Relaxed point defects in In2BeO4 (Pnma)

Each is one defect in a periodic cell, named by the atoms that it adds and removes. Nearby atoms may have rearranged, and its site needn't be the most stable one. Unless it was free, the lattice is the bulk crystal's, which may come from another functional.

One interstitial O atom (Be16In32O65, charge -1, atomic moments summing to 0.9 μB), loosely relaxed in r2SCAN:
113
Lattice="0 -6.2327 -9.625 0 6.2327 -9.625 10.5944 -6.2327 0" pbc="T T T"
In 2.326 -1.505 -16.854
In 8.17 -4.676 -16.767
In 5.149 -3.164 -16.835
O 0.503 -1.536 -15.779
O 8.836 -6.455 -15.719
O 6.22 -4.677 -15.679
O 0.959 1.556 -15.561
O 5.807 -1.581 -15.485
O 3.59 -0.145 -15.514
O 3.437 -2.668 -15.391
Be 4.279 -1.464 -14.727
In 10.554 -6.229 -14.403
In 2.906 -4.668 -14.385
In 10.552 -3.124 -14.405
In 7.627 -1.569 -14.384
Be 6.284 -4.677 -14.093
O 4.731 -4.676 -13.357
O 9.575 -7.801 -13.271
O 6.998 -5.993 -13.326
O 6.998 -3.359 -13.327
O 1.684 -3.35 -13.07
O 4.307 -1.52 -13.142
O 1.698 0.235 -13.105
O 1.699 2.879 -13.107
O 10.024 -4.676 -13.033
Be 0.97 -4.676 -12.331
Be 0.993 1.557 -12.328
In 2.34 -1.552 -12.063
In 5.285 -6.246 -12.008
In 5.286 -3.104 -12.009
In 5.31 0.006 -11.99
In 8.212 -4.674 -11.913
Be 9.556 -7.787 -11.679
Be 9.557 -1.568 -11.677
O 8.856 -9.12 -10.925
O 8.831 -6.498 -10.934
O 6.261 -4.676 -10.863
O 8.832 -2.856 -10.931
O 0.526 -1.539 -10.946
O 8.856 -0.235 -10.923
O 6.371 1.556 -10.901
O 0.527 4.652 -10.944
O 1.009 1.558 -10.754
O 3.551 -6.467 -10.7
O 0.961 -4.677 -10.748
O 3.551 -2.886 -10.702
O 3.556 -0.251 -10.719
O 3.556 3.365 -10.721
O 5.822 -7.793 -10.635
O 5.823 -1.559 -10.634
Be 4.255 -7.796 -9.936
Be 4.255 -1.558 -9.936
In 2.904 -4.676 -9.661
In 2.94 1.557 -9.713
In 10.563 -9.346 -9.605
In 10.572 -6.21 -9.56
In 10.575 -3.143 -9.555
In 10.563 -0.009 -9.603
In 7.643 -7.794 -9.53
In 7.643 -1.563 -9.529
Be 6.273 -4.676 -9.277
Be 6.357 1.559 -9.311
O 4.842 1.56 -8.782
O 4.712 -4.676 -8.566
O 7.009 -9.576 -8.494
O 6.958 -6.01 -8.524
O 9.703 -4.677 -8.531
O 6.957 -3.344 -8.521
O 7.01 0.225 -8.497
O 9.575 -7.81 -8.446
O 4.244 -1.555 -8.35
O 9.575 -1.543 -8.445
O 4.246 -7.797 -8.349
O 1.692 -5.988 -8.29
O 1.69 -3.37 -8.292
O 1.733 0.204 -8.302
O 1.739 2.898 -8.296
O 10.011 -10.91 -8.241
Be 0.968 -4.679 -7.522
Be 1.722 1.548 -7.32
In 5.286 -6.242 -7.212
In 8.203 -4.677 -7.161
In 5.284 -3.11 -7.213
In 2.322 -1.622 -7.235
In 5.15 0.045 -7.217
Be 9.545 -7.808 -6.868
Be 9.546 -1.544 -6.866
O 3.339 1.537 -6.832
O 0.502 -1.586 -6.155
O 8.835 -9.129 -6.095
O 8.837 -6.482 -6.115
O 6.285 -4.675 -6.053
O 8.835 -2.87 -6.117
O 3.589 -2.972 -5.887
O 5.804 -1.534 -5.862
O 0.935 1.553 -5.923
O 3.425 -0.453 -5.766
Be 4.28 -1.653 -5.103
In 10.576 -6.24 -4.815
In 2.913 -4.677 -4.824
In 10.574 -3.118 -4.817
In 7.625 -1.55 -4.761
Be 6.292 -4.676 -4.47
O 7.009 -6.003 -3.721
O 4.745 -4.676 -3.72
O 7.009 -3.348 -3.722
O 9.575 -7.786 -3.643
O 10.03 -4.678 -3.45
O 4.307 -1.599 -3.518
O 1.686 0.233 -3.446
In 8.24 -4.677 -2.362
In 5.311 -3.127 -2.365
In 2.339 -1.565 -2.439

One interstitial Be atom (Be17In32O64, charge +2), loosely relaxed in r2SCAN:
113
Lattice="0 -6.2327 -9.625 0 6.2327 -9.625 10.5944 -6.2327 0" pbc="T T T"
In 2.396 -1.651 -17.059
In 5.335 -3.131 -16.875
In 8.211 -4.643 -16.834
O 8.825 -6.516 -15.808
O 6.321 -4.671 -15.706
O 3.614 -2.899 -15.57
O 0.998 1.545 -15.554
O 5.852 -1.553 -15.491
O 3.495 -0.272 -15.404
O 1.119 -1.456 -15.316
Be 4.384 -1.672 -14.766
Be 2.244 -0.715 -14.559
In 10.396 -6.178 -14.458
In 2.937 -4.681 -14.488
In 0.03 -3.095 -14.408
In 7.68 -1.564 -14.372
Be 6.324 -4.674 -14.12
O 4.766 -4.686 -13.407
O 9.565 -7.782 -13.3
O 7.041 -5.991 -13.346
O 7.025 -3.353 -13.346
O 1.812 0.08 -13.283
O 4.255 -1.61 -13.194
O 10.068 -4.672 -13.059
O 1.753 -3.392 -13.085
O 1.718 2.866 -13.102
Be 1.016 -4.703 -12.344
Be 0.973 1.622 -12.349
In 5.267 -0.02 -12.058
In 5.29 -6.237 -12.037
In 8.208 -4.678 -11.956
In 5.299 -3.146 -12.028
In 2.363 -1.674 -11.95
Be 9.566 -7.803 -11.702
Be 9.592 -1.561 -11.71
O 8.866 -2.888 -10.958
O 0.524 -1.576 -10.982
O 0.548 4.651 -10.972
O 8.862 -9.123 -10.947
O 8.869 -6.472 -10.947
O 6.285 -4.689 -10.871
O 8.877 -0.249 -10.944
O 6.282 1.526 -10.903
O 0.999 -4.694 -10.755
O 1.008 1.514 -10.801
O 5.846 -7.792 -10.679
O 3.577 -6.47 -10.701
O 3.601 -2.915 -10.673
O 5.83 -1.566 -10.701
O 3.555 -0.27 -10.729
O 3.567 3.353 -10.7
Be 4.306 -7.785 -9.96
Be 4.308 -1.57 -9.946
In 2.934 -4.696 -9.655
In 10.563 -3.152 -9.653
In 2.939 1.531 -9.696
In 10.572 -9.375 -9.613
In 7.662 -7.791 -9.585
In 10.581 -6.255 -9.618
In 7.636 -1.561 -9.638
In 10.591 -0.015 -9.626
Be 6.312 -4.688 -9.289
Be 6.305 1.537 -9.325
O 7.025 -9.598 -8.57
O 7.029 0.22 -8.55
O 4.752 1.554 -8.599
O 9.589 -7.808 -8.477
O 7.027 -6.004 -8.532
O 4.748 -4.688 -8.538
O 7.041 -3.349 -8.533
O 9.587 -1.582 -8.478
O 4.333 -7.772 -8.365
O 4.311 -1.548 -8.372
O 1.716 -6.043 -8.277
O 10.041 -4.687 -8.272
O 1.72 -3.38 -8.296
O 1.718 0.238 -8.322
O 1.69 2.856 -8.343
O 10.053 -10.94 -8.241
Be 1.01 -4.692 -7.527
Be 0.997 1.543 -7.55
In 2.363 -1.542 -7.301
In 5.325 -6.235 -7.205
In 8.235 -4.709 -7.173
In 5.323 -3.09 -7.238
In 5.303 0.01 -7.225
Be 9.174 -1.587 -7.013
Be 9.582 -7.793 -6.895
O 0.553 -1.549 -6.183
O 8.872 -9.122 -6.128
O 8.87 -6.477 -6.124
O 6.289 -4.67 -6.069
O 8.913 -2.867 -6.13
O 0.992 1.595 -5.966
O 3.585 -2.816 -5.939
O 5.859 -1.546 -5.856
O 3.579 -0.215 -5.917
Be 4.294 -1.514 -5.148
In 2.963 -4.457 -4.855
In 10.589 -9.32 -4.826
In 0.003 0.016 -4.82
In 7.61 -1.593 -4.686
Be 6.31 -4.686 -4.483
O 4.739 -4.672 -3.777
O 9.615 -7.79 -3.664
O 7.001 -6.013 -3.728
O 7.013 -3.38 -3.713
O 4.297 -1.573 -3.56
O 10.051 -4.667 -3.451
O 1.719 0.216 -3.499
In 8.231 -4.692 -2.354
In 5.295 -3.129 -2.384
In 2.373 -1.535 -2.433

One interstitial In atom (Be16In33O64, charge +3), loosely relaxed in r2SCAN:
113
Lattice="0 -6.2327 -9.625 0 6.2327 -9.625 10.5944 -6.2327 0" pbc="T T T"
In 8.301 -4.686 -17.288
In 2.395 -1.58 -16.909
In 5.289 -3.125 -16.832
O 0.544 -1.584 -15.829
O 8.882 -6.315 -15.748
O 8.884 -3.052 -15.75
O 6.283 -4.685 -15.626
O 1.056 1.548 -15.583
O 3.586 -2.91 -15.516
O 5.862 -1.586 -15.467
O 3.58 -0.272 -15.511
Be 4.287 -1.586 -14.749
In 2.873 -4.686 -14.515
In 8.266 -4.681 -14.54
In 7.652 -1.469 -14.366
In 0.21 -0.075 -14.435
Be 5.978 -4.685 -14.056
O 7.004 -5.979 -13.354
O 7.002 -3.386 -13.357
O 9.596 -7.754 -13.317
O 4.63 -4.685 -13.289
O 9.913 -4.684 -13.196
O 4.314 -1.583 -13.167
O 1.71 -3.349 -13.14
O 1.777 0.251 -13.082
O 1.778 2.844 -13.082
Be 1.028 -4.683 -12.374
Be 1.146 1.549 -12.311
In 2.39 -1.59 -12.065
In 5.26 -6.256 -11.97
In 5.261 -3.111 -11.974
In 5.286 -0.007 -12.025
Be 9.597 -7.8 -11.718
In 8.225 -4.686 -11.657
Be 9.597 -1.57 -11.718
O 0.555 -1.533 -11.019
O 0.554 4.628 -11.021
O 8.9 -9.117 -10.938
O 8.886 -6.494 -10.91
O 8.884 -2.874 -10.912
O 8.899 -0.25 -10.938
O 6.271 1.55 -10.894
O 1.06 -4.686 -10.799
O 6.256 -4.682 -10.847
O 0.962 1.548 -10.77
O 5.856 -7.804 -10.664
O 3.566 -6.495 -10.678
O 3.567 -2.874 -10.679
O 5.854 -1.563 -10.664
O 3.575 -0.239 -10.701
O 3.576 3.336 -10.702
Be 4.288 -7.822 -9.928
Be 4.291 -1.549 -9.929
In 2.97 -4.685 -9.657
In 0.1 -3.106 -9.685
In 2.925 1.549 -9.67
In 7.673 -7.797 -9.577
In 7.673 -1.573 -9.578
In 0.029 -0.029 -9.592
In 0.026 3.124 -9.592
Be 6.195 1.551 -9.342
Be 6.286 -4.682 -9.25
O 6.971 -9.592 -8.587
O 6.971 0.222 -8.587
O 4.731 1.549 -8.551
O 9.602 -7.851 -8.477
O 7.032 -6.007 -8.535
O 4.762 -4.684 -8.539
O 7.033 -3.362 -8.535
O 9.601 -1.518 -8.477
O 10.174 -10.918 -8.36
O 4.326 -7.809 -8.352
O 4.326 -1.562 -8.352
O 1.771 -6.017 -8.305
O 10.041 -4.686 -8.267
O 1.772 -3.354 -8.306
O 1.73 0.23 -8.298
O 1.73 2.866 -8.299
Be 1.091 -4.687 -7.558
Be 1.008 1.547 -7.542
In 2.395 -1.559 -7.284
In 5.313 -6.249 -7.197
In 8.23 -4.686 -7.177
In 5.314 -3.12 -7.196
In 5.288 -0.012 -7.209
Be 9.617 -7.791 -6.911
Be 9.616 -1.579 -6.911
O 0.544 -1.551 -6.204
O 8.86 -6.534 -6.145
O 6.327 -4.685 -6.054
O 8.86 -2.835 -6.146
O 0.953 1.548 -5.965
O 3.58 -2.864 -5.885
O 3.586 -0.227 -5.891
O 5.862 -1.549 -5.841
Be 4.287 -1.548 -5.123
In 3.015 -4.684 -4.889
In 10.571 -6.234 -4.806
In 0.211 -3.06 -4.811
In 10.571 -3.135 -4.807
In 7.653 -1.664 -4.741
Be 6.328 -4.684 -4.468
O 4.777 -4.684 -3.769
O 9.595 -7.847 -3.692
O 7.034 -5.989 -3.69
O 7.035 -3.377 -3.691
O 4.314 -1.551 -3.541
O 1.709 0.21 -3.516
O 10.04 -4.684 -3.448
In 5.288 -3.126 -2.402
In 2.39 -1.546 -2.441
In 8.241 -4.683 -2.317
In 0.1 -0.033 -0.061

One interstitial In atom (Be16In33O64, charge +1), loosely relaxed in r2SCAN:
113
Lattice="0 -6.2327 -9.625 0 6.2327 -9.625 10.5944 -6.2327 0" pbc="T T T"
In 8.289 -4.685 -17.249
In 2.391 -1.582 -16.911
In 5.281 -3.128 -16.832
O 8.859 -6.44 -15.756
O 0.554 -1.597 -15.829
O 6.229 -4.684 -15.627
O 1.054 1.549 -15.589
O 3.572 -2.897 -15.518
O 5.847 -1.578 -15.47
O 3.572 -0.266 -15.515
Be 4.28 -1.58 -14.754
In 2.887 -4.685 -14.519
In 8.326 -4.681 -14.549
In 7.655 -1.474 -14.378
In 0.2 -0.082 -14.438
Be 6 -4.683 -14.052
O 6.996 -5.979 -13.358
O 6.994 -3.388 -13.36
O 9.604 -7.772 -13.301
O 4.634 -4.685 -13.29
O 4.306 -1.576 -13.173
O 9.995 -4.684 -13.096
O 1.719 -3.354 -13.136
O 1.78 0.249 -13.09
O 1.782 2.848 -13.09
Be 1.033 -4.684 -12.371
Be 1.071 1.547 -12.333
In 2.387 -1.586 -12.076
In 5.272 -6.26 -11.979
In 5.269 -3.109 -11.979
In 5.291 -0.013 -12.031
Be 9.597 -7.806 -11.71
In 8.227 -4.685 -11.663
Be 9.596 -1.562 -11.711
O 0.558 -1.538 -11.015
O 0.558 4.634 -11.016
O 8.899 -9.124 -10.931
O 8.878 -6.508 -10.903
O 8.878 -2.861 -10.904
O 8.899 -0.244 -10.931
O 6.269 1.548 -10.898
O 1.061 -4.685 -10.797
O 6.258 -4.684 -10.836
O 0.979 1.548 -10.773
O 5.852 -7.808 -10.66
O 3.568 -6.496 -10.685
O 3.567 -2.873 -10.685
O 5.851 -1.561 -10.66
O 3.576 -0.244 -10.707
O 3.577 3.34 -10.707
Be 4.289 -7.821 -9.934
Be 4.288 -1.547 -9.934
In 2.971 -4.686 -9.667
In 0.094 -3.104 -9.676
In 2.926 1.549 -9.686
In 7.672 -7.798 -9.569
In 7.671 -1.572 -9.569
In 0.03 -0.026 -9.596
In 0.03 3.122 -9.598
Be 6.199 1.549 -9.344
Be 6.29 -4.685 -9.246
O 6.963 -9.594 -8.597
O 6.964 0.224 -8.597
O 4.725 1.548 -8.566
O 9.61 -7.836 -8.474
O 7.03 -6.006 -8.528
O 4.76 -4.685 -8.543
O 7.032 -3.365 -8.529
O 9.61 -1.532 -8.474
O 10.168 -10.917 -8.353
O 4.321 -7.806 -8.359
O 4.32 -1.562 -8.359
O 1.774 -6.013 -8.307
O 10.051 -4.685 -8.273
O 1.774 -3.357 -8.308
O 1.739 0.233 -8.305
O 1.739 2.864 -8.306
Be 1.09 -4.684 -7.559
Be 1.017 1.548 -7.547
In 2.391 -1.556 -7.286
In 5.307 -6.246 -7.195
In 8.239 -4.687 -7.169
In 5.309 -3.123 -7.196
In 5.282 -0.009 -7.207
Be 9.604 -7.788 -6.901
Be 9.607 -1.587 -6.903
O 0.554 -1.539 -6.202
O 8.857 -9.158 -6.135
O 8.873 -6.494 -6.138
O 6.316 -4.685 -6.052
O 8.873 -2.876 -6.141
O 0.972 1.55 -5.97
O 3.574 -2.87 -5.89
O 3.572 -0.24 -5.892
O 5.849 -1.558 -5.845
Be 4.28 -1.555 -5.129
In 3.007 -4.684 -4.88
In 10.579 -6.227 -4.806
In 0.201 -3.052 -4.811
In 10.579 -3.139 -4.804
In 7.657 -1.659 -4.754
Be 6.33 -4.684 -4.469
O 4.78 -4.684 -3.768
O 9.603 -7.828 -3.677
O 7.038 -5.988 -3.693
O 7.038 -3.378 -3.694
O 4.307 -1.559 -3.548
O 1.719 0.218 -3.512
O 10.052 -4.684 -3.436
In 5.292 -3.123 -2.407
In 2.388 -1.55 -2.449
In 8.245 -4.683 -2.319
In 0.094 -0.032 -0.051

One interstitial In atom (Be16In33O64, charge +2, atomic moments summing to 0.8 μB), loosely relaxed in r2SCAN:
113
Lattice="0 -6.2327 -9.625 0 6.2327 -9.625 10.5944 -6.2327 0" pbc="T T T"
In 8.303 -4.684 -17.287
In 2.392 -1.581 -16.911
In 5.286 -3.126 -16.832
O 0.546 -1.586 -15.829
O 8.877 -6.344 -15.749
O 8.877 -3.022 -15.75
O 6.26 -4.684 -15.623
O 1.057 1.548 -15.587
O 3.579 -2.905 -15.517
O 5.856 -1.583 -15.468
O 3.577 -0.271 -15.513
Be 4.284 -1.585 -14.751
In 2.877 -4.686 -14.518
In 8.274 -4.681 -14.546
In 7.651 -1.472 -14.367
In 0.209 -0.077 -14.433
Be 5.976 -4.685 -14.053
O 6.997 -5.98 -13.357
O 6.994 -3.386 -13.358
O 9.599 -7.76 -13.31
O 4.626 -4.685 -13.287
O 9.927 -4.684 -13.182
O 4.311 -1.58 -13.17
O 1.712 -3.351 -13.141
O 1.782 0.253 -13.082
O 1.783 2.843 -13.082
Be 1.029 -4.684 -12.374
Be 1.143 1.548 -12.314
In 2.389 -1.591 -12.071
In 5.265 -6.258 -11.972
In 5.264 -3.11 -11.974
In 5.288 -0.009 -12.027
Be 9.598 -7.802 -11.714
In 8.227 -4.685 -11.659
Be 9.597 -1.567 -11.714
O 0.557 -1.533 -11.018
O 0.556 4.629 -11.019
O 8.901 -9.12 -10.934
O 8.884 -6.501 -10.907
O 8.882 -2.867 -10.908
O 8.9 -0.248 -10.934
O 6.269 1.549 -10.894
O 1.062 -4.685 -10.801
O 6.257 -4.683 -10.841
O 0.967 1.548 -10.772
O 5.853 -7.808 -10.661
O 3.566 -6.497 -10.681
O 3.566 -2.872 -10.682
O 5.852 -1.561 -10.661
O 3.574 -0.24 -10.704
O 3.575 3.337 -10.704
Be 4.288 -7.823 -9.931
Be 4.288 -1.547 -9.931
In 2.973 -4.685 -9.663
In 0.101 -3.105 -9.684
In 2.927 1.549 -9.674
In 7.673 -7.797 -9.574
In 7.672 -1.573 -9.573
In 0.028 -0.029 -9.591
In 0.026 3.125 -9.592
Be 6.196 1.549 -9.342
Be 6.29 -4.684 -9.247
O 6.969 -9.592 -8.591
O 6.969 0.223 -8.59
O 4.729 1.549 -8.556
O 9.605 -7.85 -8.474
O 7.033 -6.006 -8.531
O 4.763 -4.684 -8.541
O 7.034 -3.364 -8.531
O 9.605 -1.518 -8.474
O 10.179 -10.917 -8.36
O 4.323 -7.808 -8.355
O 4.323 -1.561 -8.356
O 1.776 -6.015 -8.308
O 10.044 -4.685 -8.268
O 1.777 -3.356 -8.308
O 1.733 0.232 -8.3
O 1.733 2.865 -8.301
Be 1.094 -4.685 -7.559
Be 1.011 1.548 -7.543
In 2.393 -1.558 -7.286
In 5.311 -6.248 -7.197
In 8.235 -4.686 -7.17
In 5.313 -3.121 -7.196
In 5.286 -0.01 -7.208
Be 9.614 -7.794 -6.907
Be 9.613 -1.575 -6.907
O 0.546 -1.549 -6.204
O 8.863 -6.527 -6.144
O 6.324 -4.685 -6.052
O 8.862 -2.841 -6.145
O 0.958 1.549 -5.967
O 3.578 -2.866 -5.888
O 3.579 -0.233 -5.892
O 5.857 -1.552 -5.843
Be 4.284 -1.551 -5.126
In 3.015 -4.684 -4.892
In 10.572 -6.232 -4.806
In 0.21 -3.058 -4.808
In 10.571 -3.136 -4.806
In 7.653 -1.662 -4.742
Be 6.329 -4.684 -4.467
O 4.778 -4.684 -3.769
O 9.598 -7.84 -3.685
O 7.036 -5.987 -3.689
O 7.036 -3.379 -3.69
O 4.311 -1.554 -3.544
O 1.712 0.213 -3.516
O 10.043 -4.684 -3.445
In 5.288 -3.126 -2.403
In 2.389 -1.546 -2.444
In 8.243 -4.683 -2.315
In 0.101 -0.032 -0.059

O in place of one Be atom (Be15In32O65, charge +2), loosely relaxed in r2SCAN:
112
Lattice="0 -6.2327 -9.625 0 6.2327 -9.625 10.5944 -6.2327 0" pbc="T T T"
In 2.368 -1.633 -16.883
In 5.276 -3.114 -16.843
In 8.128 -4.675 -16.655
O 0.541 -1.509 -15.783
O 8.859 -6.453 -15.727
O 6.225 -4.675 -15.655
O 0.761 1.558 -15.691
O 3.556 -2.877 -15.512
O 5.814 -1.552 -15.478
O 3.535 -0.209 -15.545
Be 4.268 -1.55 -14.759
In 2.924 -4.675 -14.47
In 7.618 -1.529 -14.391
In 10.503 -6.316 -14.326
In 10.502 -3.028 -14.325
Be 6.277 -4.676 -14.079
O 4.732 -4.675 -13.36
O 9.526 -7.845 -13.268
O 7.013 -5.998 -13.344
O 7.014 -3.353 -13.345
O 4.295 -1.537 -13.18
O 1.708 0.261 -13.201
O 1.709 2.856 -13.201
O 10.027 -4.673 -13.086
O 1.707 -3.347 -13.121
Be 0.994 -4.673 -12.369
Be 1.016 1.559 -12.379
In 2.377 -1.546 -12.107
In 5.305 -6.246 -12.028
In 5.308 -3.103 -12.03
In 5.317 0.005 -12
In 8.205 -4.675 -11.943
Be 9.543 -7.793 -11.694
Be 9.543 -1.554 -11.694
O 0.536 -1.5 -11.06
O 0.536 4.617 -11.06
O 8.885 -9.13 -10.897
O 8.851 -6.476 -10.929
O 6.284 -4.674 -10.876
O 8.85 -2.871 -10.93
O 8.888 -0.217 -10.897
O 6.327 1.556 -10.853
O 0.971 -4.673 -10.766
O 1.003 1.559 -10.806
O 5.848 -7.793 -10.653
O 3.582 -6.475 -10.729
O 3.586 -2.873 -10.73
O 5.849 -1.555 -10.654
O 3.564 -0.236 -10.726
O 3.564 3.352 -10.726
Be 4.278 -7.804 -9.942
Be 4.279 -1.545 -9.943
In 2.967 -4.672 -9.7
In 0.069 -3.058 -9.696
In 2.937 1.558 -9.683
In 10.591 -6.218 -9.637
In 10.591 -3.129 -9.638
In 7.661 -7.797 -9.537
In 7.662 -1.553 -9.537
Be 6.315 -4.675 -9.295
Be 6.338 1.556 -9.274
O 1.884 -6.276 -8.607
O 4.752 -4.675 -8.578
O 1.88 -3.072 -8.608
O 4.764 1.557 -8.582
O 7.057 -9.599 -8.486
O 9.628 -7.831 -8.478
O 7.022 -5.999 -8.527
O 7.024 -3.353 -8.528
O 9.63 -1.517 -8.478
O 7.056 0.247 -8.484
O 4.319 -7.809 -8.363
O 4.321 -1.542 -8.365
O 10.032 -4.673 -8.275
O 1.712 0.255 -8.321
O 1.714 2.861 -8.321
O 10.166 -10.912 -8.077
Be 1.004 1.559 -7.557
O 0.858 -4.679 -7.404
In 2.369 -1.485 -7.261
In 5.29 -6.234 -7.224
In 8.219 -4.675 -7.169
In 5.292 -3.117 -7.224
In 5.276 -0.004 -7.217
Be 9.586 -7.809 -6.895
Be 9.585 -1.539 -6.895
O 0.542 -1.605 -6.158
O 8.858 -9.127 -6.105
O 8.869 -6.486 -6.144
O 6.289 -4.675 -6.057
O 8.869 -2.862 -6.143
O 0.99 1.56 -5.971
O 3.535 -2.909 -5.922
O 5.814 -1.566 -5.853
O 3.556 -0.241 -5.885
Be 4.267 -1.569 -5.133
In 10.583 -6.222 -4.832
In 3.019 -4.674 -4.822
In 10.584 -3.125 -4.831
In 7.616 -1.589 -4.765
Be 6.325 -4.674 -4.473
O 7.029 -5.992 -3.705
O 4.779 -4.674 -3.729
O 7.03 -3.359 -3.702
O 9.525 -7.733 -3.642
O 4.295 -1.58 -3.554
O 10.042 -4.674 -3.457
O 1.706 0.231 -3.497
In 2.376 -1.571 -2.483
In 5.319 -3.122 -2.373
In 8.24 -4.677 -2.341
In 0.072 -0.057 -0.073

O in place of one Be atom (Be15In32O65, charge -2), loosely relaxed in r2SCAN:
112
Lattice="0 -6.2327 -9.625 0 6.2327 -9.625 10.5944 -6.2327 0" pbc="T T T"
In 0.056 -0.011 -19.206
In 2.374 -1.555 -16.905
In 5.291 -3.112 -16.814
In 8.214 -4.673 -16.737
O 0.547 -1.571 -15.795
O 8.84 -6.495 -15.728
O 6.288 -4.675 -15.661
O 3.572 -2.878 -15.513
O 5.852 -1.554 -15.452
O 3.589 -0.241 -15.525
O 1.037 1.559 -15.441
Be 4.287 -1.546 -14.753
In 2.935 -4.676 -14.477
In 0.035 0.026 -14.454
In 0.008 -3.109 -14.416
In 7.674 -1.553 -14.358
Be 6.318 -4.675 -14.086
O 4.761 -4.675 -13.392
O 9.615 -7.763 -13.294
O 7.031 -5.993 -13.327
O 7.031 -3.356 -13.326
O 4.312 -1.552 -13.174
O 1.735 -3.355 -13.112
O 1.752 0.221 -13.063
O 1.752 2.895 -13.064
O 10.058 -4.674 -13.033
Be 1.026 -4.674 -12.334
Be 1.029 1.559 -12.337
In 5.313 -6.229 -12.022
In 8.254 -4.674 -11.951
In 5.313 -3.12 -12.021
In 2.379 -1.567 -12.044
In 5.308 0 -12.02
Be 9.588 -7.763 -11.705
Be 9.587 -1.585 -11.705
O 8.849 -9.038 -10.997
O 0.536 -1.538 -11.002
O 8.849 -0.309 -10.996
O 0.535 4.655 -11.002
O 8.884 -6.443 -10.913
O 6.319 -4.676 -10.866
O 8.884 -2.904 -10.913
O 1.008 -4.674 -10.769
O 6.303 1.558 -10.845
O 5.875 -7.796 -10.673
O 3.631 -6.457 -10.744
O 3.631 -2.893 -10.743
O 5.875 -1.553 -10.673
O 3.597 -0.238 -10.688
O 1.016 1.559 -10.747
O 3.596 3.355 -10.688
Be 4.309 -7.772 -9.941
Be 4.309 -1.578 -9.941
In 2.938 1.558 -9.659
In 7.681 -7.818 -9.568
In 2.897 -4.676 -9.584
In 0.057 -3.106 -9.582
In 7.68 -1.531 -9.568
In 0.019 -0.008 -9.609
In 0.019 3.124 -9.61
Be 6.327 -4.675 -9.284
Be 6.307 1.558 -9.254
O 9.271 -10.907 -9.111
O 1.882 -6.303 -8.614
O 4.772 -4.675 -8.56
O 1.883 -3.05 -8.613
O 6.975 -9.567 -8.488
O 9.592 -7.794 -8.456
O 7.041 -6 -8.522
O 7.041 -3.351 -8.523
O 9.591 -1.557 -8.456
O 6.976 0.218 -8.487
O 4.735 1.558 -8.545
O 4.369 -7.795 -8.361
O 4.369 -1.553 -8.361
O 10.056 -4.675 -8.251
O 1.731 0.253 -8.288
O 1.732 2.863 -8.288
O 10.266 -10.906 -7.832
Be 1.023 1.558 -7.533
In 2.375 -1.563 -7.282
In 5.315 -6.235 -7.206
In 8.24 -4.675 -7.157
In 5.315 -3.113 -7.208
In 5.292 -0.005 -7.189
Be 9.581 -7.792 -6.873
Be 9.58 -1.556 -6.873
O 0.549 -1.544 -6.17
O 8.84 -9.084 -6.103
O 8.877 -6.454 -6.108
O 6.31 -4.674 -6.051
O 8.876 -2.894 -6.108
O 3.59 -2.876 -5.901
O 3.572 -0.24 -5.889
O 1 1.558 -5.945
O 5.852 -1.563 -5.827
Be 4.287 -1.572 -5.128
In 2.917 -4.674 -4.86
In 0.034 -3.14 -4.829
In 0.007 -0.008 -4.791
In 7.674 -1.563 -4.733
Be 6.331 -4.674 -4.463
O 4.758 -4.674 -3.756
O 9.614 -7.818 -3.669
O 7.033 -5.991 -3.701
O 7.033 -3.357 -3.7
O 4.311 -1.565 -3.55
O 1.734 0.238 -3.486
O 10.056 -4.675 -3.436
In 5.307 -3.117 -2.394
In 2.378 -1.55 -2.42
In 8.264 -4.674 -2.276
